Relaxed structures from a DFT study of the aqueous equilibrium [Co(H3SiO4)(H2O)5]⁺ ⇌ [Co(H3SiO4)(OH)(H2O)4] + H⁺; ligand, in any protonation state: silicate

They can include metastable forms and fragments. Learned potentials proposed many of the starting structures.

A dissolved species (1 Co, 13 H, 9 O and 1 Si atoms, charge +1, quartet), relaxed in B3LYP-D4 in a continuum of water:
24
pbc="F F F"
Co -0.635 0.314 0.644
O -0.219 -1.27 -0.512
Si 0.888 -1.309 -1.64
O 2.343 -0.911 -0.93
O 1.058 -2.719 -2.474
O 0.51 -0.177 -2.797
O -1.111 1.977 1.902
O -0.928 -0.897 2.409
O -0.516 1.686 -1.031
O -2.752 0.03 0.302
O 1.444 0.76 1.037
H 0.104 2.417 -0.884
H -0.387 2.606 2.051
H -0.94 -1.846 2.203
H 1.987 0.207 0.425
H -3.043 0.278 -0.59
H 1.393 -3.493 -1.996
H 3.141 -0.841 -1.476
H 1.121 -0.021 -3.533
H -1.442 1.749 2.786
H -3.337 0.519 0.904
H 1.737 0.531 1.932
H -0.173 1.208 -1.821
H -0.243 -0.795 3.089

A dissolved species (1 Co, 11 H, 8 O and 1 Si atoms, charge +1, quartet), relaxed in B3LYP-D4 in a continuum of water:
21
pbc="F F F"
Co 0.409 -0.274 0.978
O -2.196 0.11 -1.373
Si -1.182 1.397 -1.114
O -0.621 1.278 0.365
O 0.13 1.306 -2.134
O -2.075 2.731 -1.466
O 1.854 -0.119 -0.526
O -1.036 -1.673 0.391
O 0.625 0.358 2.941
O 1.546 -1.968 1.712
H -2.593 -0.035 -2.245
H 0.002 1.307 -3.095
H -1.631 3.593 -1.486
H 2.229 -0.941 -0.88
H 1.444 0.357 -1.287
H -1.598 -1.262 -0.307
H -0.727 -2.522 0.036
H 1.359 -0.006 3.464
H 0.622 1.317 3.097
H 1.066 -2.813 1.699
H 2.372 -2.141 1.231

A dissolved species (1 Co, 13 H, 9 O and 1 Si atoms, charge +1, quartet), relaxed in B3LYP-D4 in a continuum of water:
24
pbc="F F F"
Co -0.582 0.278 0.693
O -0.226 -1.266 -0.533
Si 0.872 -1.292 -1.669
O 2.344 -0.972 -0.954
O 0.99 -2.67 -2.565
O 0.527 -0.1 -2.774
O -0.916 1.875 2.083
O -0.934 -0.998 2.396
O -0.421 1.721 -0.922
O -2.711 0.115 0.338
O 1.512 0.625 1.1
H 0.22 2.426 -0.743
H -0.627 2.752 1.783
H -0.943 -1.939 2.153
H 2.032 0.086 0.457
H -3.01 0.544 -0.479
H 1.28 -3.481 -2.12
H 3.14 -0.901 -1.502
H 1.136 0.062 -3.511
H -1.831 1.993 2.383
H -3.283 0.471 1.037
H 1.792 0.331 1.981
H -0.093 1.269 -1.733
H -0.27 -0.925 3.1

A dissolved species (1 Co, 13 H, 9 O and 1 Si atoms, charge +1, quartet), relaxed in B3LYP-D4 in a continuum of water:
24
pbc="F F F"
Co -0.036 0.885 -0.18
O 0.507 -0.941 -0.801
Si 0.322 -2.273 0.034
O 0.705 -3.664 -0.762
O 1.213 -2.111 1.43
O -1.233 -2.52 0.576
O -0.709 2.838 0.387
O -0.899 1.351 -2.104
O -1.911 0.207 0.666
O 1.823 1.782 -0.816
O 0.843 0.585 1.777
H 1.487 -3.661 -1.333
H 1.139 -2.791 2.116
H -1.848 -2.986 -0.011
H -0.901 2.957 1.331
H -0.113 3.567 0.15
H -0.352 1.081 -2.86
H -1.095 2.29 -2.251
H -1.904 -0.776 0.698
H -2.685 0.445 0.132
H 1.788 2.182 -1.7
H 2.557 1.147 -0.853
H 1.073 -0.369 1.869
H 0.229 0.773 2.504

A dissolved species (1 Co, 13 H, 9 O and 1 Si atoms, charge +1, quartet), relaxed in B3LYP-D4 in a continuum of water:
24
pbc="F F F"
Co 0.692 -0.505 0.313
O -0.266 1.406 -0.314
Si -1.662 1.351 -1.227
O -2.099 2.835 -1.74
O -1.364 0.277 -2.379
O -2.885 0.81 -0.266
O 1.037 0.467 2.18
O 0.279 -1.324 -1.435
O 2.632 0.249 -0.252
O -1.238 -1.044 1.141
O 1.736 -2.23 1.098
H 1.057 -1.571 -1.955
H -1.496 3.345 -2.301
H 3.318 -0.438 -0.28
H -1.481 -1.967 0.967
H 1.568 -2.407 2.038
H 0.32 0.365 2.826
H -3.335 1.426 0.333
H -0.647 -0.454 -2.092
H 1.852 0.233 2.654
H -0.188 2.072 0.388
H 2.654 0.665 -1.129
H -1.982 -0.508 0.793
H 1.498 -3.054 0.641

A dissolved species (1 Co, 11 H, 8 O and 1 Si atoms, charge +1, quartet), relaxed in B3LYP-D4 in a continuum of water:
21
pbc="F F F"
Co 0.86 0.183 0.629
O -0.048 -1.46 0.065
Si -1.284 -1.446 -0.929
O -2.467 -0.52 -0.211
O -0.786 -0.739 -2.345
O -1.903 -2.904 -1.367
O 1.252 0.834 -1.323
O 1.841 1.998 1.296
O -0.877 1.076 1.377
O 2.324 -0.711 1.792
H -0.969 2.04 1.313
H 1.253 1.789 -1.495
H 2.127 -1.606 2.114
H 2.745 2.117 0.962
H -2.358 -3.434 -0.695
H -1.416 -0.586 -3.066
H 0.588 0.431 -1.93
H -3.293 -0.335 -0.683
H 2.686 -0.222 2.549
H -1.646 0.684 0.9
H 1.372 2.811 1.045

A dissolved species (1 Co, 13 H, 9 O and 1 Si atoms, charge +1, quartet), relaxed in B3LYP-D4 in a continuum of water:
24
pbc="F F F"
Co 0.273 -0.803 -0.442
O -2.244 1.081 1.35
Si -0.648 1.51 1.551
O 0.219 0.212 1.285
O -0.407 2.721 0.434
O -0.401 2.241 3.006
O 0.074 -2.709 0.551
O -1.878 -0.741 -0.669
O 2.416 -1.065 -0.29
O 0.411 -1.87 -2.281
O 0.354 1 -1.653
H 1.229 -2.375 -2.423
H 1.229 1.176 -2.031
H -2.166 -0.39 -1.526
H 0.919 -3.163 0.7
H 2.924 -0.786 -1.069
H -0.318 1.678 3.79
H 0.28 3.379 0.616
H 0.151 1.774 -1.08
H -0.334 -2.637 1.429
H 0.297 -1.331 -3.08
H -2.241 -0.119 0.005
H 2.784 -0.554 0.45
H -2.923 1.771 1.38

A dissolved species (1 Co, 13 H, 9 O and 1 Si atoms, charge +1, quartet), relaxed in B3LYP-D4 in a continuum of water:
24
pbc="F F F"
Co 0.382 -0.725 -0.453
O -2.26 1.117 1.441
Si -0.641 1.459 1.622
O 0.32 0.242 1.301
O -0.356 2.632 0.477
O -0.512 2.068 3.147
O 0.238 -2.617 0.592
O -1.776 -0.638 -0.697
O 2.522 -1.015 -0.371
O 0.457 -1.807 -2.291
O 0.481 1.09 -1.62
H 0.209 -1.297 -3.079
H 1.369 1.304 -1.946
H -2.057 -0.244 -1.538
H -0.507 -2.655 1.214
H 3.027 -0.445 -0.973
H 0.372 2.128 3.538
H -0.931 3.412 0.445
H 0.23 1.828 -1.015
H 0.13 -3.394 0.02
H 1.314 -2.211 -2.504
H -2.181 -0.078 0.002
H 2.885 -0.833 0.512
H -2.717 0.678 2.175

A dissolved species with 12 outer waters (1 Co, 37 H, 21 O and 1 Si atoms, charge +1, quartet), relaxed in B3LYP-D4 in a continuum of water:
60
pbc="F F F"
Co 0.607 0.418 -0.051
O 0.973 -1.525 -0.52
Si 0.807 -2.764 0.473
O 1.035 -4.207 -0.286
O 1.886 -2.636 1.703
O -0.704 -2.763 1.19
O 0.199 2.475 0.369
O -0.361 0.663 -2.01
O -1.34 -0.036 0.855
O 2.515 0.917 -0.916
O 1.544 0.16 1.86
H 0.542 -4.312 -1.132
H 1.71 -3.065 2.583
H -1.442 -2.961 0.546
H -0.394 2.568 1.149
H 1.015 3.012 0.557
H 0.07 0.063 -2.659
H -0.308 1.592 -2.34
H -1.243 -0.947 1.206
H -2.012 -0.121 0.134
H 2.572 1.75 -1.448
H 2.82 0.204 -1.497
H 1.872 -0.763 1.922
H 0.967 0.273 2.662
O 0.716 -1.633 -3.091
H 0.911 -1.648 -2.097
H 1.577 -1.677 -3.533
O -0.517 -4.034 -2.587
H -0.097 -3.227 -2.974
H -0.606 -4.672 -3.311
O -1.023 -2.225 3.852
H -1.036 -2.458 2.891
H -1.879 -2.505 4.208
O -0.028 0.374 4.057
H -0.68 1.022 3.719
H -0.482 -0.499 4.028
O -0.165 3.341 -2.25
H -0.247 3.272 -1.275
H -0.824 4.01 -2.556
O 2.437 3.967 0.576
H 3.15 3.508 1.047
H 2.65 3.858 -0.378
O -2.479 -3.128 -0.805
H -2.654 -2.202 -1.08
H -1.9 -3.494 -1.51
O 1.304 -3.667 4.125
H 1.883 -3.314 4.818
H 0.451 -3.181 4.225
O 2.528 3.35 -2.124
H 1.571 3.469 -2.351
H 3.041 3.621 -2.9
O -1.572 2.122 2.47
H -2.438 2.546 2.571
H -1.724 1.307 1.934
O -2.792 -0.398 -1.403
H -2.012 0.039 -1.825
H -3.575 0.097 -1.686
O -1.947 5.202 -3.211
H -2.015 5.994 -2.653
H -2.858 4.871 -3.272

A dissolved species (1 Co, 12 H, 9 O and 1 Si atoms, quartet), relaxed in B3LYP-D4 in a continuum of water:
23
pbc="F F F"
Co 0.25 0.687 0.291
O -0.298 -2.058 -1.948
Si -1.078 -2.031 -0.432
O -0.21 -2.802 0.662
O -2.53 -2.84 -0.634
O -1.305 -0.457 -0.166
O -0.653 2.395 -0.745
O -0.609 1.467 2.133
O 1.24 -0.856 1.416
O 1.367 0.033 -1.473
O 1.903 2.035 0.598
H 0.072 -2.912 -2.215
H -3.143 -2.451 -1.276
H -1.566 2.186 -1.002
H -0.719 3.211 -0.223
H -1.028 0.775 2.67
H -1.307 2.124 1.981
H 2.147 -1.007 1.11
H 0.708 -1.72 1.167
H 0.855 -0.739 -1.825
H 1.363 0.695 -2.182
H 1.787 2.663 1.329
H 2.755 1.602 0.766

A dissolved species (1 Co, 10 H, 8 O and 1 Si atoms, quartet), relaxed in B3LYP-D4 in a continuum of water:
20
pbc="F F F"
Co 0.445 0.958 0.601
O -0.002 0.05 -1.076
Si -0.365 -1.399 -1.595
O -1.342 -1.447 -2.926
O -1.108 -2.208 -0.338
O 0.905 -2.301 -2.147
O 2.06 0.885 1.634
O -0.499 -0.71 1.83
O 1.089 2.753 -0.484
O -1.204 2.005 1.361
H -2.194 -0.992 -2.866
H -1.31 -3.15 -0.44
H 1.691 -2.344 -1.584
H 2.03 0.271 2.381
H 0.152 -1.139 2.406
H -0.763 -1.399 1.176
H 1.969 3.058 -0.21
H 1.169 2.58 -1.437
H -1.088 2.941 1.59
H -1.635 1.588 2.125

A dissolved species (1 Co, 8 H, 7 O and 1 Si atoms, quartet), relaxed in B3LYP-D4 in a continuum of water:
17
pbc="F F F"
Co 1.264 -0.114 0.924
O 0.578 -0.554 -0.832
Si -0.888 -0.711 -1.41
O -1.261 -2.3 -1.643
O -1.932 -0.027 -0.301
O -1.152 -0.01 -2.882
O -0.477 0.536 1.875
O 2.398 -1.167 2.018
O 2.451 1.587 0.608
H -1.196 0.446 1.198
H 1.942 -1.886 2.479
H 2.655 2.117 1.396
H -1.051 0.951 -2.947
H -2.886 -0.035 -0.468
H -2.07 -2.513 -2.132
H -0.482 1.463 2.162
H 2.109 2.219 -0.046

A dissolved species (1 Co, 12 H, 9 O and 1 Si atoms, quartet), relaxed in B3LYP-D4 in a continuum of water:
23
pbc="F F F"
Co 0.655 -0.227 -0.403
O -0.486 1.311 0.098
Si -1.593 1.194 1.27
O -1.556 -0.269 1.947
O -3.127 1.59 0.719
O -1.42 2.438 2.38
O 0.379 0.16 -2.537
O 1.88 -1.878 -1.01
O 1.011 -0.702 1.705
O -0.957 -1.689 -0.158
O 2.466 0.959 -0.544
H -3.54 0.93 0.146
H -0.535 2.534 2.758
H -0.001 -0.584 -3.031
H -0.25 0.89 -2.663
H 1.435 -2.74 -0.981
H 2.273 -1.819 -1.896
H 0.042 -0.61 1.995
H 1.249 -1.63 1.852
H -1.635 -1.629 -0.848
H -1.358 -1.262 0.672
H 2.41 1.776 -0.021
H 2.656 1.254 -1.449

A dissolved species (1 Co, 12 H, 9 O and 1 Si atoms, quartet), relaxed in B3LYP-D4 in a continuum of water:
23
pbc="F F F"
Co -0.425 0.677 0.065
O -0.545 -1.322 0.464
Si 0.809 -2.154 0.476
O 0.73 -3.675 1.129
O 1.275 -2.298 -1.133
O 2.011 -1.434 1.335
O 0.444 0.21 -1.933
O -2.487 0.589 -0.687
O -0.599 2.705 -0.752
O 1.368 1.047 0.909
O -1.431 1.186 1.966
H -1.23 3.269 -0.275
H 1.988 1.424 0.268
H -2.838 -0.31 -0.588
H 1.176 0.799 -2.171
H -0.809 1.576 2.601
H 0.142 -4.311 0.697
H 1.887 -0.425 1.246
H 2.148 -2.676 -1.316
H 0.245 3.183 -0.708
H -2.564 0.786 -1.634
H 0.848 -0.685 -1.84
H -2.144 1.839 1.88

A dissolved species (1 Co, 10 H, 8 O and 1 Si atoms, quartet), relaxed in B3LYP-D4 in a continuum of water:
20
pbc="F F F"
Co -0.413 -0.679 0.516
O -1.088 0.689 -0.791
Si -0.002 1.291 -1.788
O -0.556 2.335 -2.942
O 0.842 0.099 -2.557
O 1.039 2.214 -0.86
O 0.137 -2.01 2.221
O 0.502 -1.837 -0.765
O 1.056 0.601 1.391
O -2.238 -0.695 1.564
H -1.064 1.958 -3.675
H 1.852 2.543 -1.272
H -0.233 -2.903 2.144
H 1.097 -2.145 2.268
H 0.837 -0.73 -1.988
H 1.236 -2.351 -0.399
H 0.829 0.998 2.247
H 1.179 1.349 0.76
H -2.201 -0.799 2.528
H -2.81 0.073 1.399

A dissolved species (1 Co, 10 H, 8 O and 1 Si atoms, quartet), relaxed in B3LYP-D4 in a continuum of water:
20
pbc="F F F"
Co -0.651 0.417 0.616
O 0.779 -0.869 0.837
Si 1.553 -1.465 -0.461
O 1.655 -3.133 -0.409
O 0.864 -0.934 -1.816
O 3.188 -1.123 -0.364
O 0.014 1.401 -1.121
O -1.598 -0.934 -0.88
O -0.033 1.688 2.188
O -2.616 0.841 1.117
H 0.834 -3.609 -0.601
H 3.409 -0.191 -0.222
H 0.446 0.577 -1.556
H 0.728 2.04 -0.966
H -2.235 -0.483 -1.455
H -0.762 -1.052 -1.43
H -0.404 2.586 2.2
H 0.929 1.804 2.255
H -2.801 1.637 1.641
H -3.297 0.802 0.426

A dissolved species (1 Co, 10 H, 8 O and 1 Si atoms, quartet), relaxed in B3LYP-D4 in a continuum of water:
20
pbc="F F F"
Co -0.375 -0.711 0.469
O -1.028 0.698 -0.811
Si 0.044 1.208 -1.872
O -0.516 2.179 -3.084
O 0.774 -0.027 -2.679
O 1.187 2.06 -0.986
O 0.239 -2.118 2.09
O 0.414 -1.92 -0.845
O 1.174 0.508 1.29
O -2.192 -0.689 1.524
H -0.876 3.043 -2.835
H 1.993 2.35 -1.44
H 0.211 -1.73 2.98
H -0.316 -2.912 2.149
H 0.756 -0.851 -2.101
H 1.127 -2.48 -0.506
H 0.977 0.948 2.132
H 1.32 1.227 0.628
H -2.192 -0.903 2.471
H -2.721 0.12 1.43

A dissolved species (1 Co, 10 H, 8 O and 1 Si atoms, quartet), relaxed in B3LYP-D4 in a continuum of water:
20
pbc="F F F"
Co 0.138 0.603 -0.612
O 0.283 -0.59 0.954
Si -0.869 -1.566 1.482
O -1.528 -1.125 2.939
O -2.136 -1.631 0.44
O -0.304 -3.102 1.775
O -1.69 0.271 -1.292
O 2.264 1.011 0.142
O 1.132 0.051 -2.377
O -0.027 2.672 -0.292
H -0.933 -1.108 3.702
H -2.073 -0.913 -0.275
H 0.257 -3.492 1.089
H -2.288 1.01 -1.109
H 2.978 0.674 -0.424
H 2.127 0.32 0.817
H 0.59 0.093 -3.182
H 1.969 0.493 -2.595
H -0.682 3.142 -0.834
H 0.792 3.19 -0.348

A dissolved species with 12 outer waters (1 Co, 36 H, 21 O and 1 Si atoms, quartet), relaxed in B3LYP-D4 in a continuum of water:
59
pbc="F F F"
Co -0.583 0.278 -0.268
O -0.607 -1.802 0.087
Si 0.706 -2.637 -0.291
O 0.718 -4.196 0.251
O 0.865 -2.606 -1.938
O 2.034 -1.977 0.438
O -0.107 -0.084 -2.406
O -2.715 0.187 -0.693
O -0.549 2.389 -0.875
O 1.397 0.461 0.251
O -1.24 0.848 1.763
H -1.373 2.754 -1.276
H 1.888 0.918 -0.446
H -3.038 -0.736 -0.531
H 0.593 0.559 -2.665
H -0.464 1.3 2.184
H 0.102 -4.82 -0.159
H 1.915 -0.943 0.396
H 1.723 -2.921 -2.33
H -0.331 2.997 -0.122
H -2.853 0.367 -1.656
H 0.291 -0.985 -2.457
H -1.952 1.513 1.689
O 4.459 -2.813 -0.488
H 3.624 -2.456 -0.091
H 5.069 -2.06 -0.516
O 3.262 -3.442 -2.869
H 3.593 -2.879 -3.585
H 3.81 -3.207 -2.078
O 1.169 1.852 2.449
H 1.39 1.321 1.62
H 1.614 1.393 3.2
O -2.938 3.346 -1.83
H -3.34 3.19 -0.945
H -2.986 4.301 -1.985
O 1.503 2.121 -2.674
H 0.795 2.417 -2.053
H 1.389 2.66 -3.471
O 1.566 -2.016 3.261
H 0.584 -1.944 3.189
H 1.859 -2.035 2.324
O -3.531 2.348 0.707
H -4.409 2.304 1.113
H -3.409 1.486 0.236
O -1.163 -1.793 2.734
H -1.349 -0.836 2.764
H -0.983 -1.91 1.763
O -3.126 -2.452 -0.272
H -3.503 -2.679 0.591
H -2.142 -2.348 -0.111
O 0.14 4.03 1.185
H 0.543 3.359 1.786
H -0.644 4.351 1.657
O 2.299 0.323 4.451
H 2.089 -0.552 4.029
H 3.267 0.354 4.501
O -2.607 0.918 -3.316
H -1.676 0.634 -3.206
H -2.637 1.848 -3.015
